Relaxed structures from a DFT study of interstitial F at the Σ5 (310)[001] symmetric tilt grain boundary in CsCl-type IrAl

They can include metastable forms and reference structures, such as a clean host or a free molecule. Learned potentials proposed many of the starting structures, and made any amorphous part.

A periodic cell (Al78FIr78), relaxed in r2SCAN with the first 24 atoms held:
157
Lattice="8.9808 0 0 0 9.4666 0 0 0 25.6128" pbc="T T T"
Al 1.497 4.186 0
Al 4.49 4.186 0
Al 7.484 4.186 0
Ir 0 9.082 0
Ir 2.994 9.082 0
Ir 5.987 9.082 0
Al 1.497 1.358 1.299
Al 4.49 1.358 1.299
Al 7.484 1.358 1.299
Ir 0 6.044 1.29
Ir 2.994 6.044 1.29
Ir 5.987 6.044 1.29
Al 1.497 7.976 1.957
Al 4.49 7.976 1.957
Al 7.484 7.976 1.957
Al 1.497 7.976 23.656
Al 4.49 7.976 23.656
Al 7.484 7.976 23.656
Al 1.497 1.358 24.313
Al 4.49 1.358 24.313
Al 7.484 1.358 24.313
Ir 0 6.044 24.323
Ir 2.994 6.044 24.323
Ir 5.987 6.044 24.323
Ir 0.001 3.261 2.085
Ir 2.994 3.26 2.086
Ir 5.989 3.261 2.085
Ir 0 0.394 3.076
Ir 2.994 0.394 3.076
Ir 5.988 0.394 3.075
Al 1.499 5.177 3.079
Al 4.489 5.177 3.079
Al 7.484 5.177 3.078
Al 1.498 2.361 3.987
Al 4.491 2.361 3.987
Al 7.485 2.36 3.987
Ir 0 7.09 4.04
Ir 2.994 7.092 4.041
Ir 5.988 7.09 4.04
Ir 0.001 4.24 4.975
Ir 2.994 4.242 4.981
Ir 5.987 4.24 4.975
Al 1.496 8.957 4.975
Al 4.493 8.956 4.975
Al 7.485 8.956 4.976
Ir 0 1.41 5.891
Ir 2.994 1.409 5.89
Ir 5.989 1.41 5.89
Al 1.497 6.158 5.901
Al 4.492 6.158 5.901
Al 7.485 6.157 5.902
Al 1.496 3.306 6.875
Al 4.493 3.306 6.875
Al 7.485 3.307 6.877
Ir 0 8.056 6.886
Ir 2.995 8.059 6.885
Ir 5.99 8.057 6.886
Al 1.501 0.511 7.805
Al 4.489 0.511 7.805
Al 7.486 0.511 7.807
Ir 2.995 5.221 7.789
Ir 5.991 5.215 7.774
Ir 8.979 5.215 7.774
Ir 0.002 2.377 8.747
Ir 2.995 2.376 8.744
Ir 5.988 2.378 8.747
Al 1.512 7.108 8.781
Al 4.478 7.107 8.782
Al 7.485 7.098 8.8
Al 1.514 4.285 9.697
Al 4.477 4.285 9.697
Al 7.485 4.302 9.713
Ir 0.011 9.073 9.695
Ir 2.995 9.073 9.713
Ir 5.979 9.073 9.694
Ir 0.065 6.181 10.61
Ir 5.926 6.181 10.611
Ir 2.995 6.206 10.699
Al 1.509 1.486 10.839
Al 4.483 1.486 10.839
Al 7.486 1.512 10.834
Al 7.485 8.216 11.447
Ir 0.019 3.428 11.504
Ir 2.996 3.427 11.516
Ir 5.972 3.427 11.504
Al 1.492 8.113 11.507
Al 4.5 8.113 11.507
Ir 2.997 0.395 12.807
Ir 0.015 0.489 12.806
Ir 5.979 0.489 12.807
Al 7.485 5.09 12.806
Al 1.503 5.31 12.807
Al 4.491 5.312 12.808
F 7.49 7.038 12.806
Ir 0.018 3.432 14.111
Ir 2.996 3.431 14.099
Ir 5.972 3.431 14.111
Al 1.491 8.115 14.108
Al 4.5 8.114 14.108
Al 7.485 8.214 14.168
Al 1.509 1.489 14.774
Al 4.482 1.488 14.774
Al 7.486 1.514 14.777
Ir 2.995 6.21 14.916
Ir 0.064 6.186 15.005
Ir 5.927 6.185 15.004
Al 1.513 4.289 15.918
Al 4.477 4.289 15.918
Al 7.486 4.306 15.902
Ir 0.011 9.078 15.919
Ir 2.995 9.077 15.901
Ir 5.979 9.078 15.919
Al 1.512 7.11 16.832
Al 4.478 7.11 16.832
Al 7.486 7.1 16.814
Ir 0.002 2.38 16.867
Ir 2.995 2.379 16.87
Ir 5.988 2.38 16.867
Al 1.501 0.513 17.808
Al 4.489 0.513 17.808
Al 7.485 0.514 17.807
Ir 2.995 5.223 17.826
Ir 5.991 5.218 17.841
Ir 8.98 5.217 17.841
Al 1.496 3.308 18.738
Al 4.493 3.309 18.738
Al 7.485 3.309 18.737
Ir 0 8.058 18.727
Ir 2.995 8.061 18.728
Ir 5.989 8.059 18.727
Ir 0 1.411 19.723
Ir 2.995 1.411 19.723
Ir 5.989 1.411 19.723
Al 1.497 6.159 19.712
Al 4.492 6.159 19.712
Al 7.485 6.157 19.712
Ir 0.001 4.24 20.638
Ir 2.994 4.242 20.632
Ir 5.987 4.24 20.638
Al 1.496 8.957 20.638
Al 4.493 8.957 20.638
Al 7.485 8.957 20.637
Al 1.498 2.362 21.626
Al 4.49 2.362 21.626
Al 7.485 2.361 21.626
Ir 0 7.09 21.573
Ir 2.994 7.092 21.572
Ir 5.988 7.09 21.573
Ir 0 0.393 22.537
Ir 2.994 0.393 22.536
Ir 5.987 0.393 22.537
Al 1.499 5.177 22.534
Al 4.489 5.177 22.534
Al 7.484 5.177 22.535
Ir 0 3.26 23.528
Ir 2.994 3.26 23.527
Ir 5.988 3.26 23.527

A periodic cell (Al78FIr78), relaxed in r2SCAN with the first 24 atoms held:
157
Lattice="8.9808 0 0 0 9.4666 0 0 0 25.6128" pbc="T T T"
Al 1.497 4.186 0
Al 4.49 4.186 0
Al 7.484 4.186 0
Ir 0 9.082 0
Ir 2.994 9.082 0
Ir 5.987 9.082 0
Al 1.497 1.358 1.299
Al 4.49 1.358 1.299
Al 7.484 1.358 1.299
Ir 0 6.044 1.29
Ir 2.994 6.044 1.29
Ir 5.987 6.044 1.29
Al 1.497 7.976 1.957
Al 4.49 7.976 1.957
Al 7.484 7.976 1.957
Al 1.497 7.976 23.656
Al 4.49 7.976 23.656
Al 7.484 7.976 23.656
Al 1.497 1.358 24.313
Al 4.49 1.358 24.313
Al 7.484 1.358 24.313
Ir 0 6.044 24.323
Ir 2.994 6.044 24.323
Ir 5.987 6.044 24.323
Ir 0.001 3.267 2.08
Ir 2.995 3.268 2.082
Ir 5.988 3.268 2.082
Ir 0 0.407 3.07
Ir 2.994 0.406 3.073
Ir 5.987 0.406 3.073
Al 1.495 5.189 3.078
Al 4.49 5.19 3.078
Al 7.485 5.189 3.078
Al 1.496 2.38 3.984
Al 4.49 2.38 3.984
Al 7.484 2.38 3.983
Ir 2.993 7.109 4.031
Ir 5.986 7.11 4.032
Ir 8.98 7.107 4.02
Ir 2.992 4.27 4.977
Ir 5.987 4.27 4.977
Ir 8.98 4.266 4.974
Al 1.496 8.979 4.968
Al 4.489 8.98 4.974
Al 7.483 8.979 4.968
Ir 2.993 1.44 5.885
Ir 5.986 1.44 5.885
Ir 8.979 1.444 5.881
Al 1.495 6.191 5.896
Al 4.489 6.194 5.895
Al 7.483 6.191 5.896
Ir 8.98 8.081 6.835
Al 1.498 3.35 6.87
Al 7.48 3.35 6.871
Al 4.489 3.351 6.858
Ir 2.995 8.087 6.876
Ir 5.983 8.087 6.877
Al 4.489 0.541 7.803
Al 1.49 0.553 7.79
Al 7.488 0.552 7.79
Ir 3 5.27 7.792
Ir 5.977 5.27 7.792
Ir 8.979 5.27 7.78
Ir 3.007 2.433 8.726
Ir 5.971 2.432 8.727
Ir 8.979 2.469 8.75
Al 4.488 7.139 8.806
Al 1.489 7.158 8.792
Al 7.487 7.158 8.792
Ir 8.978 9.093 9.611
Al 1.526 4.393 9.679
Al 4.488 4.351 9.741
Al 7.45 4.393 9.679
Ir 3.003 9.102 9.691
Ir 5.973 9.102 9.692
Al 1.605 1.518 10.68
Al 7.375 1.518 10.681
Ir 2.991 6.282 10.736
Ir 5.981 6.28 10.737
Ir 8.977 6.341 10.696
Al 4.488 1.512 10.927
Ir 2.956 3.461 11.508
Ir 6.02 3.459 11.508
Ir 8.979 3.76 11.497
Al 1.444 8.227 11.523
Al 4.488 8.201 11.525
Al 7.532 8.227 11.523
F 0.001 1.649 11.72
Al 1.506 5.309 12.844
Al 4.489 5.283 12.817
Al 7.472 5.31 12.843
Ir 2.973 0.411 12.924
Ir 6.005 0.413 12.921
Ir 8.979 0.188 13.275
Ir 2.982 3.386 14.102
Ir 5.996 3.386 14.103
Al 4.489 8.089 14.128
Ir 8.979 3.393 14.156
Al 1.541 7.993 14.162
Al 7.437 7.993 14.162
Al 4.489 1.467 14.815
Al 1.514 1.469 14.877
Al 7.462 1.469 14.877
Ir 3.01 6.147 14.939
Ir 5.968 6.147 14.939
Ir 8.979 6.135 14.954
Al 1.501 4.246 15.923
Al 4.489 4.226 15.91
Al 7.477 4.246 15.923
Ir 2.999 9.018 15.945
Ir 5.978 9.018 15.944
Ir 8.979 8.968 15.986
Al 1.497 7.056 16.847
Al 4.489 7.063 16.841
Al 7.481 7.056 16.847
Ir 2.994 2.337 16.894
Ir 5.983 2.336 16.895
Ir 8.979 2.339 16.899
Al 1.488 0.464 17.824
Al 4.489 0.469 17.828
Al 7.49 0.464 17.824
Ir 2.995 5.183 17.829
Ir 5.983 5.183 17.829
Ir 8.98 5.181 17.837
Ir 2.994 8.023 18.742
Ir 5.984 8.023 18.741
Al 1.496 3.278 18.756
Al 4.489 3.279 18.758
Al 7.482 3.278 18.756
Ir 8.979 8.021 18.755
Ir 2.991 1.382 19.735
Ir 5.987 1.382 19.735
Ir 8.98 1.384 19.737
Al 1.495 6.131 19.72
Al 4.489 6.131 19.718
Al 7.484 6.131 19.72
Ir 2.992 4.222 20.64
Ir 5.986 4.222 20.64
Ir 8.979 4.221 20.643
Al 1.494 8.932 20.649
Al 4.489 8.933 20.647
Al 7.484 8.932 20.649
Al 1.496 2.345 21.632
Al 4.489 2.345 21.631
Al 7.483 2.345 21.632
Ir 2.993 7.073 21.577
Ir 5.985 7.073 21.577
Ir 8.98 7.073 21.58
Ir 0 0.383 22.544
Ir 2.993 0.381 22.543
Ir 5.987 0.381 22.543
Al 1.496 5.168 22.542
Al 4.49 5.167 22.541
Al 7.484 5.168 22.542
Ir 0 3.255 23.528
Ir 2.994 3.255 23.528
Ir 5.987 3.255 23.528

A periodic cell (Al78FIr78), relaxed in r2SCAN with the first 24 atoms held:
157
Lattice="8.9808 0 0 0 9.4666 0 0 0 25.6128" pbc="T T T"
Al 1.497 4.186 0
Al 4.49 4.186 0
Al 7.484 4.186 0
Ir 0 9.082 0
Ir 2.994 9.082 0
Ir 5.987 9.082 0
Al 1.497 1.358 1.299
Al 4.49 1.358 1.299
Al 7.484 1.358 1.299
Ir 0 6.044 1.29
Ir 2.994 6.044 1.29
Ir 5.987 6.044 1.29
Al 1.497 7.976 1.957
Al 4.49 7.976 1.957
Al 7.484 7.976 1.957
Al 1.497 7.976 23.656
Al 4.49 7.976 23.656
Al 7.484 7.976 23.656
Al 1.497 1.358 24.313
Al 4.49 1.358 24.313
Al 7.484 1.358 24.313
Ir 0 6.044 24.323
Ir 2.994 6.044 24.323
Ir 5.987 6.044 24.323
Ir 0.001 3.259 2.088
Ir 2.995 3.259 2.087
Ir 5.99 3.259 2.088
Ir 0.001 0.393 3.078
Ir 2.994 0.395 3.082
Ir 5.987 0.393 3.078
Al 1.497 5.176 3.077
Al 4.49 5.176 3.077
Al 7.485 5.176 3.077
Al 1.498 2.358 3.99
Al 4.49 2.358 3.991
Al 7.485 2.356 3.991
Ir 0.001 7.09 4.041
Ir 2.994 7.09 4.045
Ir 5.987 7.09 4.041
Ir 0.001 4.241 4.981
Ir 2.994 4.237 4.976
Ir 5.987 4.241 4.981
Al 1.498 8.957 4.978
Al 4.49 8.957 4.978
Al 7.484 8.956 4.974
Ir 0.003 1.405 5.896
Ir 2.994 1.407 5.907
Ir 5.985 1.405 5.896
Al 1.496 6.157 5.899
Al 4.492 6.157 5.899
Al 7.485 6.16 5.895
Al 1.499 3.304 6.874
Al 4.489 3.304 6.874
Al 7.485 3.303 6.863
Ir 0.001 8.054 6.888
Ir 2.994 8.06 6.898
Ir 5.987 8.054 6.888
Al 1.51 0.501 7.825
Al 4.479 0.501 7.825
Al 7.485 0.497 7.803
Ir 2.994 5.223 7.769
Ir 5.996 5.22 7.788
Ir 8.973 5.219 7.788
Ir 5.994 2.367 8.734
Ir 8.975 2.366 8.735
Ir 2.995 2.392 8.77
Al 1.495 7.11 8.785
Al 4.493 7.11 8.785
Al 7.485 7.094 8.787
Al 1.468 4.306 9.662
Al 4.52 4.306 9.662
Al 7.485 4.256 9.708
Ir 6 9.051 9.705
Ir 8.97 9.05 9.705
Ir 2.994 9.078 9.764
Ir 2.994 6.196 10.615
Ir 6.007 6.178 10.694
Ir 8.962 6.178 10.695
Al 1.446 1.47 10.768
Al 4.543 1.469 10.769
Al 7.485 1.479 10.871
Ir 2.995 3.616 11.448
Ir 0.022 3.408 11.507
Ir 5.966 3.409 11.506
Al 1.448 8.014 11.49
Al 4.542 8.013 11.489
Al 7.486 8.11 11.509
Ir 0.019 0.401 12.806
Ir 5.972 0.401 12.804
F 2.993 2.041 12.816
Al 1.458 5.298 12.806
Al 4.533 5.297 12.806
Al 7.486 5.255 12.807
Ir 2.997 9.362 12.803
Ir 0.022 3.416 14.109
Ir 5.966 3.416 14.109
Al 1.448 8.019 14.124
Al 4.542 8.018 14.124
Al 7.485 8.114 14.105
Ir 2.994 3.624 14.166
Al 7.485 1.484 14.738
Al 1.444 1.475 14.845
Al 4.546 1.473 14.843
Ir 6.008 6.184 14.919
Ir 8.962 6.184 14.919
Ir 2.994 6.202 14.997
Ir 2.995 9.085 15.847
Al 7.485 4.261 15.908
Ir 6.001 9.056 15.909
Ir 8.97 9.056 15.909
Al 1.469 4.311 15.953
Al 4.52 4.311 15.953
Ir 2.995 2.396 16.842
Al 1.496 7.113 16.827
Al 4.493 7.114 16.827
Al 7.485 7.098 16.826
Ir 5.994 2.371 16.879
Ir 8.976 2.371 16.879
Al 1.511 0.504 17.788
Al 4.478 0.504 17.788
Al 7.485 0.501 17.811
Ir 2.995 5.226 17.845
Ir 5.996 5.223 17.826
Ir 8.974 5.223 17.826
Al 1.499 3.308 18.739
Al 4.49 3.308 18.739
Ir 0.001 8.057 18.725
Ir 2.994 8.063 18.715
Ir 5.988 8.057 18.725
Al 7.484 3.306 18.75
Ir 0.004 1.407 19.717
Ir 2.994 1.41 19.706
Ir 5.985 1.407 19.717
Al 1.496 6.159 19.715
Al 4.492 6.159 19.715
Al 7.485 6.161 19.718
Ir 0.001 4.242 20.632
Ir 2.994 4.238 20.637
Ir 5.987 4.242 20.633
Al 1.498 8.958 20.635
Al 4.49 8.958 20.635
Al 7.484 8.958 20.638
Al 1.498 2.359 21.623
Al 4.49 2.359 21.623
Al 7.484 2.358 21.622
Ir 0.001 7.091 21.572
Ir 2.994 7.091 21.569
Ir 5.987 7.091 21.572
Ir 0.001 0.393 22.534
Ir 2.994 0.395 22.53
Ir 5.986 0.393 22.535
Al 1.497 5.176 22.536
Al 4.49 5.176 22.536
Al 7.484 5.177 22.535
Ir 0 3.259 23.525
Ir 2.994 3.259 23.527
Ir 5.988 3.259 23.525

A periodic cell (Al78FIr78), relaxed in r2SCAN with the first 24 atoms held:
157
Lattice="8.9808 0 0 0 9.4666 0 0 0 25.6128" pbc="T T T"
Al 1.497 4.186 0
Al 4.49 4.186 0
Al 7.484 4.186 0
Ir 0 9.082 0
Ir 2.994 9.082 0
Ir 5.987 9.082 0
Al 1.497 1.358 1.299
Al 4.49 1.358 1.299
Al 7.484 1.358 1.299
Ir 0 6.044 1.29
Ir 2.994 6.044 1.29
Ir 5.987 6.044 1.29
Al 1.497 7.976 1.957
Al 4.49 7.976 1.957
Al 7.484 7.976 1.957
Al 1.497 7.976 23.656
Al 4.49 7.976 23.656
Al 7.484 7.976 23.656
Al 1.497 1.358 24.313
Al 4.49 1.358 24.313
Al 7.484 1.358 24.313
Ir 0 6.044 24.323
Ir 2.994 6.044 24.323
Ir 5.987 6.044 24.323
Ir 0 3.273 2.081
Ir 2.995 3.273 2.081
Ir 5.988 3.274 2.084
Ir 0 0.413 3.065
Ir 2.994 0.413 3.065
Ir 5.987 0.415 3.071
Al 1.497 5.197 3.084
Al 4.489 5.198 3.086
Al 7.485 5.198 3.086
Al 1.497 2.394 3.986
Al 4.489 2.395 3.988
Al 7.487 2.395 3.988
Ir 0.001 7.126 4.027
Ir 2.993 7.126 4.027
Ir 5.988 7.126 4.033
Ir 0.002 4.286 4.98
Ir 2.992 4.286 4.98
Ir 5.988 4.288 4.983
Al 1.497 9.004 4.974
Al 4.49 9.003 4.975
Al 7.485 9.003 4.975
Ir 0.004 1.459 5.872
Ir 2.991 1.459 5.873
Ir 5.988 1.462 5.881
Al 1.498 6.219 5.897
Al 4.482 6.221 5.895
Al 7.494 6.221 5.895
Al 1.498 3.366 6.894
Al 4.488 3.365 6.88
Al 7.489 3.366 6.88
Ir 0.004 8.126 6.86
Ir 2.991 8.125 6.86
Ir 5.988 8.124 6.887
Al 1.498 0.613 7.839
Al 4.502 0.582 7.803
Al 7.475 0.582 7.803
Ir 0.003 5.316 7.776
Ir 2.993 5.316 7.777
Ir 5.989 5.315 7.767
Ir 5.988 2.447 8.744
Ir 3.051 2.488 8.706
Ir 8.925 2.488 8.706
Al 1.498 7.195 8.787
Al 4.492 7.2 8.803
Al 7.485 7.2 8.803
Al 4.539 4.401 9.64
Al 7.439 4.401 9.64
Ir 3.057 9.097 9.635
Ir 8.92 9.097 9.634
Al 1.498 4.33 9.69
Ir 5.988 9.161 9.744
F 1.498 1.319 10.731
Ir 0.019 6.308 10.669
Ir 2.978 6.308 10.67
Ir 5.989 6.286 10.724
Al 4.458 1.537 10.882
Al 7.519 1.537 10.882
Ir 5.989 3.482 11.493
Ir 3.114 3.656 11.484
Ir 8.864 3.656 11.483
Al 1.498 8.231 11.465
Al 4.462 8.176 11.502
Al 7.518 8.177 11.502
Al 1.498 2.041 12.291
Al 1.499 5.273 12.793
Al 4.516 5.274 12.825
Al 7.463 5.274 12.826
Ir 5.99 0.331 12.909
Ir 3.066 0.231 13.044
Ir 8.914 0.23 13.045
Ir 0.004 3.274 14.113
Ir 2.993 3.274 14.113
Ir 5.988 3.332 14.102
Al 1.498 7.97 14.121
Al 4.527 7.973 14.135
Al 7.449 7.973 14.135
Al 4.521 1.405 14.845
Al 7.456 1.405 14.845
Al 1.498 1.368 14.936
Ir 2.996 6.082 14.919
Ir 5.987 6.094 14.94
Ir 8.979 6.083 14.919
Al 1.498 4.192 15.897
Al 4.493 4.188 15.91
Al 7.484 4.188 15.909
Ir 3 8.957 15.942
Ir 5.988 8.973 15.936
Ir 8.977 8.957 15.943
Al 1.497 7.015 16.825
Al 4.486 7.014 16.834
Al 7.49 7.014 16.834
Ir 2.997 2.294 16.897
Ir 5.988 2.295 16.894
Ir 8.979 2.295 16.897
Al 1.498 0.423 17.823
Al 4.49 0.429 17.822
Al 7.486 0.429 17.822
Ir 0.003 5.144 17.82
Ir 2.993 5.144 17.82
Ir 5.988 5.147 17.821
Ir 0.001 7.988 18.736
Ir 2.994 7.988 18.736
Ir 5.988 7.99 18.733
Al 1.497 3.247 18.753
Al 4.492 3.249 18.756
Al 7.483 3.249 18.756
Ir 0 1.356 19.732
Ir 2.994 1.356 19.731
Ir 5.987 1.354 19.733
Al 1.497 6.104 19.713
Al 4.49 6.104 19.712
Al 7.485 6.104 19.713
Ir 0 4.201 20.636
Ir 2.993 4.201 20.636
Ir 5.987 4.202 20.637
Al 1.497 8.91 20.645
Al 4.49 8.91 20.644
Al 7.485 8.91 20.644
Al 1.497 2.329 21.629
Al 4.49 2.329 21.629
Al 7.484 2.329 21.629
Ir 0 7.056 21.573
Ir 2.994 7.056 21.572
Ir 5.987 7.056 21.572
Ir 0 0.371 22.541
Ir 2.994 0.371 22.541
Ir 5.987 0.37 22.541
Al 1.497 5.159 22.541
Al 4.49 5.159 22.541
Al 7.485 5.159 22.541
Ir 0.001 3.25 23.524
Ir 2.994 3.25 23.524
Ir 5.988 3.25 23.524

A periodic cell (Al78FIr78), relaxed in r2SCAN with the first 24 atoms held:
157
Lattice="8.9808 0 0 0 9.4666 0 0 0 25.6128" pbc="T T T"
Al 1.497 4.186 0
Al 4.49 4.186 0
Al 7.484 4.186 0
Ir 0 9.082 0
Ir 2.994 9.082 0
Ir 5.987 9.082 0
Al 1.497 1.358 1.299
Al 4.49 1.358 1.299
Al 7.484 1.358 1.299
Ir 0 6.044 1.29
Ir 2.994 6.044 1.29
Ir 5.987 6.044 1.29
Al 1.497 7.976 1.957
Al 4.49 7.976 1.957
Al 7.484 7.976 1.957
Al 1.497 7.976 23.656
Al 4.49 7.976 23.656
Al 7.484 7.976 23.656
Al 1.497 1.358 24.313
Al 4.49 1.358 24.313
Al 7.484 1.358 24.313
Ir 0 6.044 24.323
Ir 2.994 6.044 24.323
Ir 5.987 6.044 24.323
Ir 0.001 3.261 2.085
Ir 2.994 3.261 2.085
Ir 5.988 3.26 2.086
Ir 0.001 0.394 3.075
Ir 2.994 0.394 3.076
Ir 5.987 0.394 3.076
Al 1.497 5.177 3.078
Al 4.492 5.177 3.079
Al 7.483 5.177 3.079
Al 1.498 2.36 3.987
Al 4.492 2.361 3.987
Al 7.484 2.361 3.987
Ir 0.001 7.09 4.04
Ir 2.993 7.09 4.04
Ir 5.987 7.091 4.041
Ir 0 4.24 4.975
Ir 2.995 4.24 4.975
Ir 5.988 4.242 4.981
Al 1.497 8.956 4.976
Al 4.489 8.956 4.975
Al 7.486 8.956 4.975
Ir 0.001 1.41 5.89
Ir 2.994 1.41 5.89
Ir 5.988 1.409 5.89
Al 1.497 6.157 5.902
Al 4.49 6.158 5.901
Al 7.486 6.158 5.901
Al 1.498 3.307 6.877
Al 4.49 3.306 6.875
Al 7.487 3.306 6.875
Ir 0.002 8.057 6.887
Ir 2.994 8.056 6.886
Ir 5.988 8.059 6.885
Al 1.498 0.511 7.807
Al 4.494 0.511 7.805
Al 7.483 0.511 7.805
Ir 0.004 5.215 7.773
Ir 2.992 5.215 7.773
Ir 5.988 5.221 7.788
Ir 0.001 2.377 8.747
Ir 2.995 2.377 8.747
Ir 5.989 2.376 8.743
Al 1.498 7.097 8.8
Al 4.506 7.108 8.781
Al 7.471 7.108 8.781
Al 1.498 4.302 9.713
Al 4.507 4.285 9.697
Al 7.47 4.285 9.696
Ir 3.004 9.073 9.695
Ir 5.988 9.073 9.713
Ir 8.973 9.073 9.696
Ir 3.058 6.181 10.61
Ir 8.918 6.181 10.61
Ir 5.988 6.206 10.699
Al 1.499 1.512 10.835
Al 4.502 1.486 10.838
Al 7.476 1.486 10.839
Al 1.499 8.212 11.447
Ir 3.012 3.428 11.503
Ir 5.989 3.426 11.516
Ir 8.965 3.428 11.504
Al 4.485 8.112 11.507
Al 7.493 8.112 11.507
Ir 5.99 0.396 12.805
Ir 3.008 0.486 12.806
Ir 8.972 0.486 12.806
Al 1.499 5.088 12.804
Al 4.496 5.31 12.807
Al 7.482 5.311 12.807
F 1.498 7.033 12.806
Ir 3.012 3.433 14.111
Ir 5.989 3.431 14.099
Ir 8.965 3.434 14.111
Al 4.484 8.116 14.108
Al 7.492 8.115 14.108
Al 1.499 8.213 14.168
Al 1.498 1.514 14.776
Al 4.502 1.489 14.773
Al 7.476 1.489 14.772
Ir 5.988 6.211 14.914
Ir 3.057 6.187 15.005
Ir 8.919 6.186 15.005
Al 1.498 4.307 15.902
Al 4.507 4.29 15.918
Al 7.469 4.29 15.918
Ir 3.004 9.079 15.918
Ir 5.989 9.078 15.901
Ir 8.973 9.079 15.918
Al 1.498 7.101 16.814
Al 4.506 7.111 16.832
Al 7.471 7.111 16.832
Ir 0 2.381 16.866
Ir 2.995 2.381 16.866
Ir 5.988 2.38 16.87
Al 1.498 0.515 17.807
Al 4.494 0.514 17.808
Al 7.483 0.514 17.808
Ir 0.004 5.219 17.84
Ir 2.992 5.218 17.841
Ir 5.988 5.224 17.825
Al 1.498 3.31 18.736
Al 4.489 3.309 18.738
Al 7.486 3.309 18.738
Ir 0.002 8.06 18.726
Ir 2.993 8.059 18.726
Ir 5.988 8.062 18.728
Ir 0.001 1.412 19.723
Ir 2.994 1.412 19.722
Ir 5.988 1.411 19.723
Al 1.497 6.158 19.712
Al 4.49 6.16 19.712
Al 7.485 6.16 19.712
Ir -0.001 4.241 20.638
Ir 2.994 4.241 20.638
Ir 5.987 4.243 20.632
Al 1.497 8.957 20.637
Al 4.489 8.958 20.637
Al 7.486 8.958 20.638
Al 1.497 2.362 21.626
Al 4.491 2.363 21.626
Al 7.484 2.363 21.626
Ir 0.001 7.091 21.573
Ir 2.993 7.091 21.573
Ir 5.987 7.092 21.572
Ir 0 0.393 22.537
Ir 2.993 0.393 22.536
Ir 5.987 0.393 22.536
Al 1.497 5.178 22.535
Al 4.492 5.178 22.534
Al 7.483 5.178 22.534
Ir 0.001 3.261 23.527
Ir 2.994 3.26 23.527
Ir 5.988 3.26 23.527
